Relaxed point defects in Al2C3N6 (R-3c)

Each is one defect in a periodic cell, named by the atoms that it adds and removes. Nearby atoms may have rearranged, and its site needn't be the most stable one. Unless it was free, the lattice is the bulk crystal's, which may come from another functional.

N in place of one Al atom (Al15C24N49, charge -6), loosely relaxed in r2SCAN:
88
Lattice="-10.8576 0 0 -5.4288 -9.403 0 -5.4288 -3.1343 9.1572" pbc="T T T"
Al -13.579 -7.832 0.022
Al -10.838 -6.322 0.023
Al -8.143 -1.563 0.026
Al -5.468 -6.388 0.091
Al -5.355 -3.123 0.083
N -7.718 -9.549 0.842
N -9.81 -1.804 0.949
N -7.119 -2.904 1.035
N -12.946 -9.444 1.146
N -15.274 -7.715 1.062
N -7.108 -6.64 1.124
N -10.156 -4.756 1.09
N -12.454 -2.959 1.076
N -4.286 -1.937 1.115
N -9.87 -7.613 1.173
N -12.528 -6.514 1.166
N -4.844 -4.831 1.156
C -8.191 -9.821 2.096
C -7.103 -3.115 2.232
C -10.016 -1.715 2.18
C -12.659 -9.316 2.33
C -15.19 -7.846 2.301
C -7.276 -6.434 2.314
C -9.934 -4.661 2.281
C -4.542 -4.665 2.323
C -12.503 -3.146 2.274
C -3.996 -1.272 2.268
C -9.837 -7.78 2.382
C -12.657 -6.336 2.362
N -7.314 -9.548 3.062
N -10.233 -1.702 3.348
N -7.001 -3.345 3.42
N -12.412 -9.106 3.508
N -15.017 -7.948 3.476
N -7.474 -6.242 3.504
N -9.747 -4.507 3.472
N -4.286 -4.414 3.488
N -12.477 -3.385 3.482
N -4.618 -1.433 3.472
N -9.815 -7.885 3.606
N -12.811 -6.215 3.565
N -7.518 -9.334 4.286
Al -10.682 -9.37 4.509
Al -13.489 -4.67 4.54
Al -8.061 -4.613 4.475
Al -5.27 -2.942 4.477
Al -10.821 -3.046 4.556
Al -13.534 -7.845 4.662
Al -8.186 -7.694 4.783
N -9.061 -3.19 5.403
N -11.38 -10.904 5.635
N -14.191 -6.207 5.624
N -8.878 -6.005 5.631
N -6.416 -4.337 5.614
N -11.886 -7.944 5.748
N -11.812 -4.531 5.654
N -14.532 -3.344 5.658
N -16.907 -11.299 5.875
N -14.313 -9.077 5.854
N -9.362 -8.848 5.905
N -6.687 -7.481 5.899
C -8.972 -3.158 6.624
C -11.685 -10.859 6.82
C -14.411 -6.155 6.82
C -9.078 -6.088 6.826
C -6.407 -4.707 6.783
C -11.809 -4.748 6.856
C -14.346 -3.208 6.858
C -17.13 -11.04 7.009
C -14.454 -9.406 6.988
C -9.225 -9.27 7.028
C -11.719 -7.886 6.952
C -17.22 -7.732 7.01
N -8.866 -3.198 7.822
N -6.481 -5.069 7.946
N -11.944 -10.761 8.007
N -9.211 -6.17 8.036
N -14.584 -6.05 8.022
N -11.866 -4.968 8.06
N -14.13 -3.139 8.059
N -17.368 -10.724 8.194
N -14.629 -9.778 8.163
N -9.221 -9.671 8.188
N -16.838 -7.891 8.185
N -11.501 -7.867 8.165
Al -13.626 -11.145 9.123
Al -16.252 -6.297 9.108
Al -8.211 -4.775 9.106

N in place of one C atom (Al16C23N49, charge +1), relaxed in r2SCAN:
88
Lattice="-10.8576 0 0 -5.4288 -9.403 0 -5.4288 -3.1343 9.1572" pbc="T T T"
Al -8.076 -7.913 0.014
Al -5.424 -6.272 0.049
Al -8.136 -1.576 0.036
Al -2.723 -1.611 0.028
Al -10.95 -6.248 0.107
N -7.521 -9.457 1.094
N -12.954 -9.411 1.095
N -15.246 -7.589 1.139
N -9.794 -7.554 1.051
N -12.573 -6.516 1.095
N -7.09 -6.544 1.096
N -10.257 -4.712 1.097
N -4.821 -4.714 1.095
N -12.528 -2.907 1.09
N -7.102 -2.886 1.094
N -9.802 -1.822 1.096
N -4.377 -1.826 1.097
C -12.721 -9.303 2.287
C -7.319 -9.338 2.29
C -15.272 -7.851 2.33
C -9.843 -7.821 2.25
C -7.292 -6.368 2.291
C -12.749 -6.332 2.288
C -10.009 -4.61 2.292
C -4.582 -4.609 2.29
C -12.561 -3.134 2.29
C -7.137 -3.133 2.29
C -10.009 -1.657 2.286
C -4.581 -1.659 2.29
N -9.817 -8.084 3.441
N -7.142 -9.154 3.482
N -12.52 -9.127 3.482
N -15.221 -8.119 3.53
N -7.525 -6.26 3.483
N -12.95 -6.214 3.483
N -9.801 -4.446 3.482
N -4.377 -4.443 3.483
N -12.527 -3.361 3.491
N -7.103 -3.38 3.486
N -10.256 -1.555 3.481
N -4.82 -1.554 3.484
Al -16.379 -9.422 4.473
Al -10.856 -9.4 4.53
Al -8.136 -4.691 4.543
Al -13.505 -7.758 4.564
Al -8.162 -7.817 4.62
Al -13.581 -4.658 4.551
Al -10.856 -3.134 4.622
Al -5.437 -3.13 4.614
N -11.478 -10.967 5.678
N -16.865 -10.946 5.684
N -14.553 -9.17 5.717
N -9.201 -9.128 5.674
N -17.322 -8.102 5.666
N -11.912 -8.072 5.667
N -14.186 -6.286 5.667
N -8.759 -6.267 5.664
N -11.912 -4.425 5.678
N -6.475 -4.445 5.674
N -14.637 -3.375 5.683
N -9.196 -3.376 5.681
C -17.112 -10.853 6.878
C -11.71 -10.884 6.872
N -14.522 -9.404 6.866
C -9.164 -9.402 6.866
C -17.112 -7.953 6.86
C -11.711 -7.922 6.865
C -14.421 -6.186 6.863
C -9.003 -6.178 6.858
C -11.87 -4.691 6.87
C -6.443 -4.71 6.865
C -14.431 -3.224 6.877
C -8.992 -3.216 6.874
N -14.547 -9.638 8.014
N -17.321 -10.702 8.073
N -11.91 -10.734 8.071
N -9.199 -9.676 8.057
N -16.862 -7.86 8.054
N -11.477 -7.839 8.059
N -14.624 -6.025 8.056
N -9.208 -6.028 8.052
N -11.902 -4.955 8.062
N -6.484 -4.977 8.058
N -14.187 -3.135 8.072
N -8.757 -3.115 8.07
Al -19.022 -10.988 9.115
Al -16.286 -6.268 9.114
Al -10.866 -6.272 9.122

Al in place of one N atom (Al17C24N47, charge -1, atomic moments summing to 0.5 μB), loosely relaxed in r2SCAN:
88
Lattice="-10.8576 0 0 -5.4288 -9.403 0 -5.4288 -3.1343 9.1572" pbc="T T T"
Al -5.427 -3.106 0.034
Al -8.154 -1.494 0.107
Al -2.675 -1.548 0.064
N -12.547 -6.446 1.007
N -10.219 -4.701 1.006
N -7.53 -9.366 1.072
N -13.078 -9.298 1.144
N -9.857 -7.58 1.073
N -15.311 -7.492 1.086
N -7.158 -6.439 1.102
N -4.848 -4.674 1.099
N -12.471 -2.883 1.091
N -9.83 -1.791 1.08
N -7.187 -2.869 1.2
N -4.278 -1.831 1.191
C -12.779 -6.366 2.206
C -9.928 -4.591 2.189
C -12.783 -9.299 2.326
C -7.306 -9.303 2.271
C -15.327 -7.809 2.267
C -9.887 -7.842 2.27
C -7.331 -6.343 2.303
C -4.614 -4.612 2.29
C -12.554 -3.148 2.28
C -10.033 -1.654 2.272
C -7.157 -3.116 2.385
C -4.519 -1.668 2.378
N -15.267 -8.134 3.448
N -13.057 -6.338 3.391
N -9.694 -4.415 3.372
N -12.55 -9.265 3.521
N -7.121 -9.191 3.471
N -9.848 -8.1 3.462
N -7.546 -6.294 3.512
N -4.406 -4.484 3.487
N -12.567 -3.397 3.481
N -10.27 -1.583 3.469
N -7.057 -3.39 3.576
N -4.805 -1.574 3.563
Al -16.307 -9.416 4.51
Al -13.61 -4.757 4.457
Al -8.104 -4.702 4.535
Al -10.84 -3.175 4.521
Al -10.934 -9.405 4.631
Al -13.533 -7.908 4.642
Al -8.194 -7.867 4.593
Al -5.393 -3.157 4.651
N -16.928 -11.095 5.644
N -17.385 -8.112 5.633
N -14.195 -6.306 5.642
N -9.202 -3.427 5.648
N -11.447 -11.079 5.747
N -14.683 -9.188 5.652
N -9.19 -9.168 5.651
N -11.928 -8.16 5.665
N -8.892 -6.274 5.666
Al -11.372 -5.631 5.692
N -6.453 -4.522 5.685
N -14.548 -3.455 5.669
C -11.641 -7.36 6.737
C -17.166 -10.943 6.835
C -14.624 -9.425 6.847
C -17.15 -7.914 6.816
C -14.381 -6.164 6.846
C -8.993 -3.235 6.842
C -11.715 -10.914 6.921
C -9.171 -9.385 6.85
C -8.982 -6.161 6.9
C -6.412 -4.713 6.889
C -14.368 -3.254 6.864
C -11.613 -4.601 7.272
N -17.378 -10.697 8.013
N -14.65 -9.66 8.044
N -9.219 -9.612 8.047
N -16.885 -7.786 7.998
N -11.415 -7.665 7.99
N -14.569 -5.969 8.037
N -8.75 -3.116 8.032
N -11.953 -10.665 8.093
N -9.083 -5.993 8.096
N -6.425 -4.904 8.094
N -14.219 -3.09 8.064
N -11.821 -4.688 8.48
Al -19.067 -10.917 9.109
Al -13.6 -10.938 9.113
Al -16.316 -9.398 9.147
Al -10.938 -9.262 9.085
Al -16.248 -6.258 9.08
